Relaxed point defects in Ti2NbSn (Cmcm)

Each is one defect in a periodic cell, named by the atoms that it adds and removes. Nearby atoms may have rearranged, and its site needn't be the most stable one. Unless it was free, the lattice is the bulk crystal's, which may come from another functional.

One interstitial N atom (NNb12Sn12Ti24), relaxed in r2SCAN with the lattice free:
49
Lattice="0 0.0646 -9.5048 0 -9.7952 0.0661 -9.327 4.8653 4.7194" pbc="T T T"
Ti -1.514 -8.744 -8.278
Ti -1.496 -3.85 -8.316
Nb -6.173 1.332 -5.99
Sn -3.075 1.578 -5.993
Ti -4.611 -5.862 -5.932
Ti -1.506 -5.855 -5.894
Nb -3.057 -3.569 -5.914
Sn -6.173 -3.347 -5.865
Ti -4.594 -0.963 -5.904
Ti -1.524 -0.954 -5.922
Sn -6.173 -6.387 -3.587
Ti -1.506 -3.879 -3.559
Ti -7.753 1.024 -3.614
Ti -4.594 1.024 -3.614
Nb -9.29 3.63 -3.604
Ti -1.524 -8.78 -3.53
Nb -3.057 -6.165 -3.538
Ti -7.736 -3.872 -3.52
Ti -4.611 -3.872 -3.52
Sn -9.272 -1.517 -3.525
Sn -3.075 -1.517 -3.525
Nb -6.173 -1.271 -3.529
Nb -6.173 1.513 -1.384
Ti -4.601 -5.861 -1.184
Nb -9.298 -3.592 -1.169
Nb -3.049 -3.592 -1.169
Ti -7.662 -0.957 -1.16
Ti -4.685 -0.957 -1.16
Ti -1.514 -0.99 -1.174
Sn -9.29 1.555 -1.212
Sn -3.057 1.555 -1.212
Ti -7.746 3.934 -1.25
Ti -1.496 -5.884 -1.137
Sn -6.173 -3.371 -1.147
N -6.173 -0.002 -0.007
Ti -7.662 0.953 1.147
Ti -4.685 0.953 1.147
Sn -6.173 -6.428 1.2
Nb -3.049 -6.207 1.221
Ti -7.746 -3.938 1.236
Ti -4.601 -3.938 1.236
Sn -9.29 -1.558 1.198
Sn -3.057 -1.558 1.198
Nb -9.298 3.588 1.155
Nb -6.173 -1.517 1.371
Sn -9.272 1.514 3.512
Ti -7.736 3.869 3.507
Nb -9.29 -3.634 3.591
Ti -7.753 -1.027 3.601

One interstitial C atom (CNb16Sn16Ti32), relaxed in r2SCAN with the lattice free:
65
Lattice="-6.2164 -0.0538 -9.5194 0 -0.1076 -19.0388 12.4328 -9.731 9.4643" pbc="T T T"
Ti -4.619 -1.146 -25.053
Sn -3.101 -1.681 -22.629
Sn 0.017 -3.435 -20.258
Ti -1.556 -1.097 -20.252
Ti 1.581 -5.937 -20.24
Ti -4.698 -1.074 -20.245
Nb 3.129 -6.279 -17.873
Ti 1.582 -3.975 -17.898
Sn -3.119 -1.635 -17.888
Nb 0.017 -1.393 -17.894
Sn 0.017 -3.482 -15.553
Nb 6.233 -8.589 -15.519
Ti 1.582 -5.993 -15.477
Ti 4.689 -5.958 -15.502
Nb 3.129 -3.689 -15.502
Ti -4.64 -1.074 -15.478
Ti -1.564 -1.092 -15.534
Nb 0.017 -1.592 -13.287
Ti 7.735 -8.893 -13.129
Sn 6.233 -6.482 -13.109
Nb 3.137 -6.266 -13.118
Ti 1.581 -4.03 -13.134
Ti 4.692 -3.965 -13.114
Sn -3.082 -1.628 -13.11
C 6.233 -9.849 -11.955
Sn 9.332 -8.286 -10.745
Ti 1.558 -5.948 -10.741
Ti 4.669 -5.883 -10.721
Nb 3.113 -3.647 -10.737
Sn 0.017 -3.432 -10.746
Ti -4.626 -1.043 -10.733
Ti -1.485 -1.021 -10.726
Nb 6.233 -8.321 -10.568
Ti 10.89 -8.84 -8.377
Nb 3.121 -6.225 -8.353
Ti 1.562 -3.956 -8.353
Ti 4.668 -3.921 -8.378
Sn -3.063 -1.582 -8.368
Ti 7.814 -8.821 -8.321
Sn 6.233 -6.432 -8.302
Nb 0.017 -1.324 -8.336
Nb 6.233 -8.52 -5.961
Sn 9.369 -8.278 -5.968
Ti 1.562 -5.904 -5.982
Ti 4.668 -5.939 -5.957
Nb 3.121 -3.635 -5.982
Sn 0.017 -3.374 -5.977
Ti -1.543 -1.02 -5.958
Ti 7.806 -8.817 -3.603
Ti 10.948 -8.839 -3.61
Sn 6.233 -6.478 -3.597
Nb 3.113 -6.212 -3.598
Ti 4.669 -3.976 -3.615
Ti 1.558 -3.911 -3.594
Nb 0.017 -1.306 -3.582
Nb 6.233 -8.499 -1.234
Sn 9.351 -8.232 -1.226
Ti 4.692 -5.894 -1.222
Nb 3.137 -3.593 -1.218
Ti 7.793 -8.786 1.142
Ti 10.869 -8.767 1.198
Sn 6.233 -6.431 1.161
Ti 4.689 -3.902 1.166
Sn 9.314 -8.224 3.552
Ti 10.877 -8.763 5.917

One interstitial B atom (BNb16Sn16Ti32), relaxed in r2SCAN with the lattice free:
65
Lattice="-6.2152 -0.0659 -9.5416 0 -0.1317 -19.0832 12.4305 -9.7236 9.4741" pbc="T T T"
Ti -4.625 -1.186 -25.132
Sn -3.117 -1.72 -22.689
B -6.206 -0.149 -21.474
Ti 1.574 -5.95 -20.296
Sn 0.01 -3.458 -20.315
Ti -4.668 -1.112 -20.271
Ti -1.566 -1.121 -20.307
Ti 1.574 -4.003 -17.951
Nb 3.12 -6.305 -17.928
Sn -3.122 -1.665 -17.926
Nb 0.01 -1.422 -17.948
Nb 6.225 -8.626 -15.581
Sn 0.01 -3.515 -15.61
Ti -1.571 -1.12 -15.59
Ti 1.574 -6.019 -15.523
Ti 4.684 -5.984 -15.546
Nb 3.12 -3.717 -15.546
Ti -4.646 -1.099 -15.516
Nb 0.01 -1.644 -13.353
Ti 7.762 -8.91 -13.203
Nb 3.133 -6.291 -13.159
Ti 1.574 -4.071 -13.178
Ti 4.689 -3.99 -13.156
Sn 6.225 -6.521 -13.141
Sn -3.079 -1.655 -13.148
Sn 9.313 -8.301 -10.784
Ti 1.545 -5.966 -10.776
Ti 4.661 -5.884 -10.754
Nb 3.102 -3.665 -10.773
Sn 0.01 -3.435 -10.791
Ti -4.629 -1.056 -10.766
Ti -1.528 -1.046 -10.729
Nb 6.225 -8.312 -10.579
Ti 10.881 -8.857 -8.416
Nb 3.114 -6.239 -8.386
Ti 1.55 -3.971 -8.386
Ti 4.661 -3.937 -8.41
Sn -3.074 -1.599 -8.385
Nb 0.01 -1.33 -8.351
Ti 7.806 -8.836 -8.342
Sn 6.225 -6.441 -8.322
Nb 6.225 -8.534 -5.984
Sn 9.356 -8.291 -6.006
Ti 4.661 -5.953 -5.981
Ti 1.55 -5.918 -6.004
Nb 3.114 -3.651 -6.005
Sn 0.01 -3.389 -6.003
Ti -1.55 -1.033 -5.974
Ti 10.903 -8.844 -3.661
Ti 7.801 -8.834 -3.625
Sn 6.225 -6.498 -3.617
Nb 3.102 -6.225 -3.618
Ti 4.661 -4.006 -3.636
Ti 1.545 -3.924 -3.614
Nb 0.01 -1.318 -3.598
Nb 6.225 -8.506 -1.251
Sn 9.352 -8.235 -1.243
Ti 4.689 -5.9 -1.235
Nb 3.133 -3.599 -1.231
Ti 7.784 -8.791 1.125
Ti 10.859 -8.77 1.199
Sn 6.225 -6.435 1.154
Ti 4.684 -3.906 1.155
Sn 9.309 -8.225 3.536
Ti 10.864 -8.768 5.917

One interstitial Cl atom (ClNb16Sn16Ti32), relaxed in r2SCAN with the lattice free:
65
Lattice="-6.2349 -0.0614 -9.5564 0 -0.1227 -19.1128 12.4698 -9.7475 9.4937" pbc="T T T"
Ti -4.651 -1.174 -25.147
Sn -3.096 -1.712 -22.719
Cl -6.225 -0.139 -21.507
Ti 1.585 -5.974 -20.326
Sn 0.01 -3.471 -20.346
Ti -4.589 -1.189 -20.251
Ti -1.568 -1.123 -20.32
Nb 3.132 -6.307 -17.951
Ti 1.584 -4 -17.982
Nb 0.01 -1.413 -17.973
Sn -3.116 -1.663 -17.918
Sn 0.01 -3.539 -15.664
Nb 6.245 -8.604 -15.6
Ti 4.689 -5.994 -15.567
Nb 3.132 -3.718 -15.57
Ti -1.565 -1.113 -15.591
Ti 1.584 -6.026 -15.539
Ti -4.673 -1.089 -15.533
Nb 0.01 -1.742 -13.47
Ti 7.88 -8.836 -13.27
Sn 6.245 -6.497 -13.169
Nb 3.127 -6.295 -13.186
Ti 1.585 -4.051 -13.195
Ti 4.711 -3.986 -13.184
Sn -3.12 -1.651 -13.162
Sn 9.374 -8.313 -10.802
Ti 1.544 -5.978 -10.781
Ti 4.669 -5.912 -10.77
Nb 3.128 -3.669 -10.778
Sn 0.01 -3.467 -10.795
Ti -4.647 -1.062 -10.764
Ti -1.626 -1.128 -10.695
Nb 6.245 -8.222 -10.495
Ti 7.819 -8.851 -8.374
Ti 10.927 -8.875 -8.431
Nb 3.122 -6.246 -8.395
Ti 1.565 -3.97 -8.398
Ti 4.671 -3.938 -8.426
Sn -3.1 -1.602 -8.362
Nb 0.01 -1.36 -8.365
Sn 6.245 -6.425 -8.301
Nb 6.245 -8.551 -5.991
Sn 9.37 -8.301 -6.046
Ti 4.671 -5.964 -5.982
Ti 1.565 -5.932 -6.01
Nb 3.122 -3.657 -6.013
Sn 0.01 -3.394 -6.018
Ti -1.543 -1.027 -5.977
Ti 10.844 -8.775 -3.714
Ti 7.823 -8.841 -3.644
Sn 6.245 -6.493 -3.618
Nb 3.128 -6.234 -3.63
Ti 4.669 -3.99 -3.638
Ti 1.544 -3.924 -3.627
Nb 0.01 -1.32 -3.601
Nb 6.245 -8.521 -1.251
Sn 9.35 -8.252 -1.246
Ti 4.711 -5.917 -1.224
Nb 3.127 -3.608 -1.222
Ti 7.797 -8.814 1.125
Ti 10.905 -8.79 1.183
Sn 6.245 -6.447 1.167
Ti 4.689 -3.909 1.158
Sn 9.354 -8.24 3.51
Ti 10.902 -8.78 5.912

One interstitial O atom (Nb16OSn16Ti32), relaxed in r2SCAN with the lattice free:
65
Lattice="-6.2191 -0.048 -9.4946 0 -0.096 -18.9892 12.4382 -9.7347 9.4453" pbc="T T T"
Ti -4.679 -1.106 -24.928
Sn -3.132 -1.659 -22.559
Ti 1.527 -5.984 -20.202
Sn -0.019 -3.474 -20.203
Ti -4.665 -1.087 -20.186
Ti -1.518 -1.059 -20.198
Nb 3.084 -6.263 -17.818
Ti 1.53 -3.991 -17.82
Sn -3.1 -1.616 -17.834
Nb -0.019 -1.38 -17.822
Ti 1.53 -5.946 -15.453
Nb 3.084 -3.674 -15.455
Ti -4.667 -1.084 -15.465
Nb 6.2 -8.562 -15.436
Ti 4.631 -5.981 -15.428
Sn -0.019 -3.413 -15.448
Ti -1.578 -1.058 -15.433
Ti 7.773 -8.85 -13.086
Sn 6.2 -6.51 -13.075
Nb 3.083 -6.255 -13.078
Ti 1.527 -3.953 -13.071
Ti 4.639 -3.996 -13.097
Sn -3.125 -1.611 -13.064
Nb -0.019 -1.347 -13.06
Nb 6.2 -8.542 -10.718
Sn 9.306 -8.278 -10.714
Ti 1.542 -5.894 -10.681
Ti 4.654 -5.936 -10.707
Nb 3.098 -3.634 -10.7
Sn -0.019 -3.379 -10.703
Ti -4.74 -1.011 -10.703
Ti -1.592 -1.039 -10.692
Ti 7.759 -8.831 -8.345
Ti 10.848 -8.805 -8.314
Sn 6.2 -6.476 -8.33
Nb 3.097 -6.215 -8.323
Ti 1.55 -3.908 -8.35
Ti 4.651 -3.943 -8.325
Sn -3.157 -1.568 -8.339
Nb -0.019 -1.327 -8.342
Nb 6.2 -8.509 -5.956
Ti 4.651 -5.898 -5.958
Nb 3.097 -3.626 -5.961
Sn -0.019 -3.423 -6.011
Ti -1.59 -1.036 -5.97
Sn 9.281 -8.273 -5.944
Ti 1.55 -5.933 -5.934
Nb -0.019 -1.541 -3.759
Ti 7.699 -8.83 -3.58
Ti 10.847 -8.802 -3.592
Sn 6.2 -6.416 -3.575
Nb 3.098 -6.207 -3.583
Ti 1.542 -3.948 -3.602
Ti 4.654 -3.905 -3.577
Sn 9.313 -8.23 -1.219
Ti 4.639 -5.846 -1.187
Nb 3.083 -3.586 -1.206
Nb 6.2 -8.252 -1.03
Ti 10.861 -8.783 1.15
Ti 4.631 -3.86 1.145
Ti 7.771 -8.757 1.181
Sn 6.2 -6.37 1.223
Sn 9.339 -8.225 3.55
Ti 10.921 -8.782 5.914
O 12.419 -9.74 7.076

One interstitial S atom (Nb16SSn16Ti32), relaxed in r2SCAN with the lattice free:
65
Lattice="-6.232 -0.0649 -9.5643 0 -0.1299 -19.1285 12.4641 -9.7458 9.4978" pbc="T T T"
Ti -4.646 -1.182 -25.176
Sn -3.1 -1.724 -22.738
S -6.222 -0.147 -21.525
Sn 0.01 -3.473 -20.365
Ti 1.585 -5.972 -20.346
Ti -4.593 -1.188 -20.264
Ti -1.569 -1.127 -20.341
Nb 3.128 -6.314 -17.969
Ti 1.582 -4.007 -18.001
Nb 0.01 -1.421 -17.992
Sn -3.116 -1.671 -17.934
Sn 0.01 -3.545 -15.68
Nb 6.242 -8.619 -15.622
Ti 1.582 -6.033 -15.551
Ti 4.689 -6 -15.581
Nb 3.128 -3.725 -15.584
Ti -1.567 -1.117 -15.612
Ti -4.669 -1.096 -15.544
Nb 0.01 -1.744 -13.479
Ti 7.871 -8.851 -13.288
Sn 6.242 -6.507 -13.18
Nb 3.128 -6.301 -13.198
Ti 1.585 -4.068 -13.206
Ti 4.71 -3.992 -13.196
Sn -3.112 -1.659 -13.174
Sn 9.364 -8.316 -10.814
Ti 1.541 -5.983 -10.792
Ti 4.666 -5.907 -10.782
Nb 3.123 -3.674 -10.79
Sn 0.01 -3.468 -10.808
Ti -4.644 -1.062 -10.776
Ti -1.62 -1.123 -10.7
Nb 6.242 -8.231 -10.509
Ti 7.818 -8.858 -8.376
Ti 10.92 -8.879 -8.443
Nb 3.123 -6.249 -8.404
Ti 1.562 -3.975 -8.407
Ti 4.669 -3.942 -8.437
Sn -3.097 -1.606 -8.37
Nb 0.01 -1.355 -8.366
Sn 6.242 -6.429 -8.308
Sn 9.367 -8.304 -6.054
Nb 6.242 -8.554 -5.996
Ti 4.669 -5.968 -5.987
Ti 1.562 -5.935 -6.017
Nb 3.123 -3.66 -6.019
Sn 0.01 -3.397 -6.025
Ti -1.544 -1.031 -5.98
Ti 10.844 -8.787 -3.724
Ti 7.82 -8.848 -3.647
Sn 6.242 -6.502 -3.622
Nb 3.123 -6.236 -3.634
Ti 4.666 -4.003 -3.642
Ti 1.541 -3.927 -3.632
Nb 0.01 -1.321 -3.605
Nb 6.242 -8.523 -1.254
Sn 9.352 -8.251 -1.25
Ti 4.71 -5.918 -1.227
Nb 3.128 -3.609 -1.225
Ti 7.795 -8.814 1.121
Ti 10.897 -8.793 1.188
Sn 6.242 -6.448 1.166
Ti 4.689 -3.91 1.158
Sn 9.348 -8.239 3.51
Ti 10.896 -8.783 5.917

One interstitial H atom (HNb16Sn16Ti32), relaxed in r2SCAN with the lattice free:
65
Lattice="-6.2382 -0.0024 -9.4937 0 -0.0049 -18.9874 12.4765 -9.7291 9.4912" pbc="T T T"
Ti -4.685 -0.987 -24.919
Sn -3.131 -1.531 -22.548
Ti 1.541 -5.853 -20.169
Sn -0.007 -3.337 -20.175
Ti -4.681 -0.988 -20.169
Ti -1.608 -1.028 -20.138
Nb 3.109 -6.151 -17.798
Ti 1.545 -3.881 -17.8
Sn -3.137 -1.535 -17.785
Nb -0.013 -1.287 -17.798
Nb 6.226 -8.44 -15.424
Ti 1.545 -5.846 -15.423
Ti 4.674 -5.846 -15.424
Nb 3.109 -3.575 -15.425
Sn -0.01 -3.329 -15.429
Ti -4.683 -0.985 -15.426
Ti -1.574 -0.985 -15.422
Ti 7.796 -8.738 -13.054
Sn 6.228 -6.397 -13.052
Nb 3.109 -6.152 -13.052
Ti 1.541 -3.874 -13.054
Ti 4.671 -3.879 -13.051
Sn -3.129 -1.53 -13.052
Nb -0.009 -1.285 -13.052
Nb 6.229 -8.44 -10.677
Sn 9.345 -8.196 -10.675
Ti 1.553 -5.839 -10.677
Ti 4.679 -5.849 -10.677
Nb 3.111 -3.573 -10.676
Sn -0.01 -3.328 -10.677
Ti -4.671 -0.999 -10.67
Ti -1.576 -0.983 -10.678
Ti 7.792 -8.74 -8.304
Ti 10.905 -8.742 -8.299
Sn 6.228 -6.395 -8.3
Nb 3.112 -6.146 -8.303
Ti 1.542 -3.88 -8.303
Ti 4.673 -3.876 -8.308
Sn -3.129 -1.53 -8.304
Nb -0.012 -1.285 -8.305
Nb 6.226 -8.437 -5.931
Sn 9.348 -8.192 -5.932
Ti 1.542 -5.842 -5.933
Ti 4.673 -5.846 -5.928
Nb 3.112 -3.576 -5.932
Sn -0.008 -3.33 -5.932
Ti -1.571 -0.98 -5.936
Ti 7.805 -8.722 -3.565
Ti 10.901 -8.739 -3.557
Sn 6.231 -6.387 -3.554
Nb 3.111 -6.149 -3.559
Ti 1.553 -3.883 -3.559
Ti 4.679 -3.873 -3.559
Nb 0.006 -1.32 -3.588
Nb 6.244 -8.4 -1.153
Sn 9.348 -8.192 -1.184
Ti 4.671 -5.843 -1.184
Nb 3.109 -3.57 -1.183
Ti 7.794 -8.737 1.19
Ti 10.903 -8.737 1.187
Sn 6.23 -6.389 1.191
Ti 4.674 -3.876 1.189
Sn 9.34 -8.187 3.55
Ti 10.868 -8.694 5.902
H 11.876 -9.723 7.122

One interstitial He atom (HeNb16Sn16Ti32), relaxed in r2SCAN with the lattice free:
65
Lattice="-6.2546 0.0001 -9.5 0 0.0001 -19 12.5092 -9.7518 9.5" pbc="T T T"
Ti -4.684 -0.999 -24.961
Sn -3.127 -1.663 -22.576
Ti 1.563 -5.865 -20.208
Sn -0.006 -3.349 -20.204
Ti -4.683 -0.999 -20.192
Ti -1.571 -0.999 -20.192
Nb 3.127 -6.166 -17.825
Ti 1.557 -3.895 -17.829
Sn -3.127 -1.549 -17.824
Nb 0 -1.297 -17.827
Nb 6.244 -8.465 -15.454
Ti 1.562 -5.88 -15.467
Ti 4.693 -5.88 -15.467
Nb 3.127 -3.603 -15.459
Ti -4.68 -1.007 -15.453
Ti -1.575 -1.007 -15.453
Sn 0.006 -3.349 -15.449
He 9.382 -9.049 -13.08
Ti 7.632 -8.749 -13.076
Sn 6.234 -6.385 -13.077
Nb 3.127 -6.178 -13.077
Ti 1.555 -3.939 -13.076
Ti 4.7 -3.939 -13.076
Sn -3.127 -1.53 -13.077
Nb -0.014 -1.292 -13.076
Nb 6.244 -8.465 -10.699
Ti 1.562 -5.88 -10.686
Ti 4.693 -5.88 -10.686
Nb 3.127 -3.603 -10.694
Sn 0.006 -3.349 -10.704
Ti -4.68 -1.007 -10.7
Ti -1.575 -1.007 -10.7
Sn 9.382 -8.213 -10.633
Ti 7.818 -8.774 -8.301
Ti 10.946 -8.774 -8.301
Sn 6.255 -6.419 -8.326
Nb 3.127 -6.166 -8.329
Ti 1.557 -3.894 -8.325
Ti 4.698 -3.894 -8.325
Sn -3.127 -1.549 -8.329
Nb 0 -1.297 -8.327
Nb 6.265 -8.465 -5.954
Nb 3.127 -3.583 -5.956
Ti -1.571 -0.999 -5.961
Sn 9.382 -8.227 -5.948
Ti 1.563 -5.865 -5.945
Ti 4.691 -5.865 -5.945
Sn -0.006 -3.349 -5.949
Ti 7.832 -8.763 -3.577
Ti 10.931 -8.763 -3.577
Sn 6.275 -6.385 -3.577
Nb 3.127 -6.12 -3.576
Ti 1.57 -3.874 -3.576
Ti 4.684 -3.874 -3.576
Nb 0.014 -1.292 -3.576
Nb 6.265 -8.465 -1.199
Sn 9.382 -8.227 -1.206
Ti 4.691 -5.865 -1.209
Nb 3.127 -3.583 -1.198
Ti 7.818 -8.775 1.148
Ti 10.946 -8.775 1.148
Sn 6.255 -6.419 1.174
Ti 4.698 -3.895 1.171
Sn 9.382 -8.213 3.479
Ti 11.132 -8.749 5.924

One interstitial F atom (FNb16Sn16Ti32), relaxed in r2SCAN with the lattice free:
65
Lattice="-6.2254 -0.0506 -9.5093 0 -0.1011 -19.0186 12.4507 -9.7308 9.4575" pbc="T T T"
Ti -4.688 -1.109 -24.961
Sn -3.135 -1.665 -22.592
Ti 1.524 -5.989 -20.231
Sn -0.019 -3.473 -20.241
Ti -4.665 -1.096 -20.21
Ti -1.592 -1.113 -20.184
Ti 1.532 -3.993 -17.853
Nb 3.083 -6.265 -17.848
Sn -3.116 -1.625 -17.837
Nb -0.019 -1.39 -17.846
Nb 6.206 -8.562 -15.466
Ti 1.532 -5.952 -15.474
Ti 4.639 -5.981 -15.457
Nb 3.083 -3.68 -15.478
Sn -0.019 -3.417 -15.477
Ti -4.678 -1.093 -15.481
Ti -1.576 -1.059 -15.452
Ti 7.786 -8.849 -13.117
Sn 6.206 -6.51 -13.099
Nb 3.089 -6.258 -13.105
Ti 1.524 -3.956 -13.095
Ti 4.645 -3.997 -13.122
Sn -3.128 -1.615 -13.083
Nb -0.019 -1.354 -13.081
Nb 6.206 -8.541 -10.737
Sn 9.316 -8.28 -10.735
Ti 1.542 -5.898 -10.696
Ti 4.663 -5.939 -10.722
Nb 3.098 -3.636 -10.712
Sn -0.019 -3.384 -10.719
Ti -4.67 -1.064 -10.674
Ti -1.599 -1.045 -10.7
Ti 7.763 -8.836 -8.366
Ti 1.549 -3.914 -8.36
Nb -0.019 -1.332 -8.351
Ti 10.866 -8.801 -8.337
Sn 6.206 -6.477 -8.341
Nb 3.104 -6.215 -8.339
Ti 4.655 -3.942 -8.343
Sn -3.147 -1.575 -8.327
Nb 6.207 -8.505 -5.971
Sn 9.303 -8.269 -5.981
Ti 4.655 -5.901 -5.965
Nb 3.104 -3.629 -5.969
Sn -0.019 -3.432 -6.027
Ti -1.585 -1.042 -5.971
Ti 1.549 -5.93 -5.948
Nb -0.019 -1.57 -3.8
Ti 7.78 -8.78 -3.634
Ti 10.852 -8.799 -3.608
Sn 6.206 -6.421 -3.576
Nb 3.098 -6.208 -3.596
Ti 1.542 -3.946 -3.613
Ti 4.663 -3.905 -3.586
Sn 9.322 -8.229 -1.226
Ti 4.645 -5.847 -1.186
Nb 3.089 -3.586 -1.203
Nb 6.207 -8.223 -0.999
Ti 10.875 -8.785 1.144
Ti 4.639 -3.863 1.149
Ti 7.772 -8.751 1.173
Sn 6.206 -6.361 1.228
Sn 9.335 -8.219 3.529
Ti 10.859 -8.731 5.876
F 12.433 -9.737 7.084

One interstitial Be atom (BeNb16Sn16Ti32), relaxed in r2SCAN with the lattice free:
65
Lattice="-6.2182 -0.0754 -9.5607 0 -0.1509 -19.1214 12.4364 -9.7135 9.4834" pbc="T T T"
Ti -4.644 -1.182 -25.104
Sn -3.107 -1.737 -22.686
Ti 1.532 -6.026 -20.389
Sn -0.027 -3.482 -20.345
Ti -4.668 -1.053 -20.305
Ti -1.545 -1.053 -20.305
Nb 3.112 -6.33 -18.031
Ti 1.551 -4.04 -17.976
Sn -3.107 -1.615 -17.857
Nb 0.004 -1.421 -17.939
Ti 1.538 -6.032 -15.671
Ti 4.685 -6.032 -15.671
Nb 6.222 -8.627 -15.621
Nb 3.112 -3.749 -15.589
Sn 0.018 -3.472 -15.573
Ti -4.671 -1.137 -15.523
Ti -1.543 -1.137 -15.523
Nb 3.112 -6.595 -13.457
Ti 7.801 -8.899 -13.231
Sn 6.192 -6.565 -13.214
Ti 1.511 -4.006 -13.239
Ti 4.712 -4.006 -13.239
Sn -3.107 -1.689 -13.156
Nb 0.018 -1.408 -13.159
Be 3.112 -4.986 -11.999
Nb 6.205 -8.564 -10.84
Sn 9.33 -8.283 -10.842
Ti 1.511 -5.965 -10.76
Ti 4.712 -5.965 -10.76
Sn 0.032 -3.407 -10.785
Ti -4.636 -1.073 -10.768
Ti -1.578 -1.073 -10.768
Nb 3.112 -3.377 -10.542
Ti 7.766 -8.835 -8.476
Ti 10.894 -8.835 -8.476
Sn 6.205 -6.5 -8.426
Nb 3.112 -6.223 -8.41
Sn -3.107 -1.607 -8.373
Nb 0.001 -1.345 -8.378
Ti 1.538 -3.94 -8.328
Ti 4.685 -3.94 -8.328
Nb 6.22 -8.551 -6.06
Sn 9.33 -8.357 -6.142
Ti 1.551 -5.931 -6.023
Ti 4.672 -5.931 -6.023
Nb 3.112 -3.642 -5.968
Sn -0.013 -3.397 -6.012
Ti -1.569 -1.031 -5.982
Ti 7.768 -8.919 -3.694
Ti 10.891 -8.919 -3.694
Sn 6.25 -6.49 -3.653
Nb 3.112 -6.216 -3.653
Ti 1.532 -3.945 -3.61
Ti 4.691 -3.945 -3.61
Nb -0.013 -1.332 -3.598
Nb 6.236 -8.489 -1.279
Sn 9.33 -8.235 -1.313
Ti 4.691 -5.876 -1.267
Nb 3.112 -3.605 -1.224
Ti 7.792 -8.79 1.105
Ti 10.867 -8.79 1.105
Sn 6.236 -6.424 1.135
Ti 4.672 -3.889 1.146
Sn 9.33 -8.214 3.495
Ti 10.859 -8.748 5.89
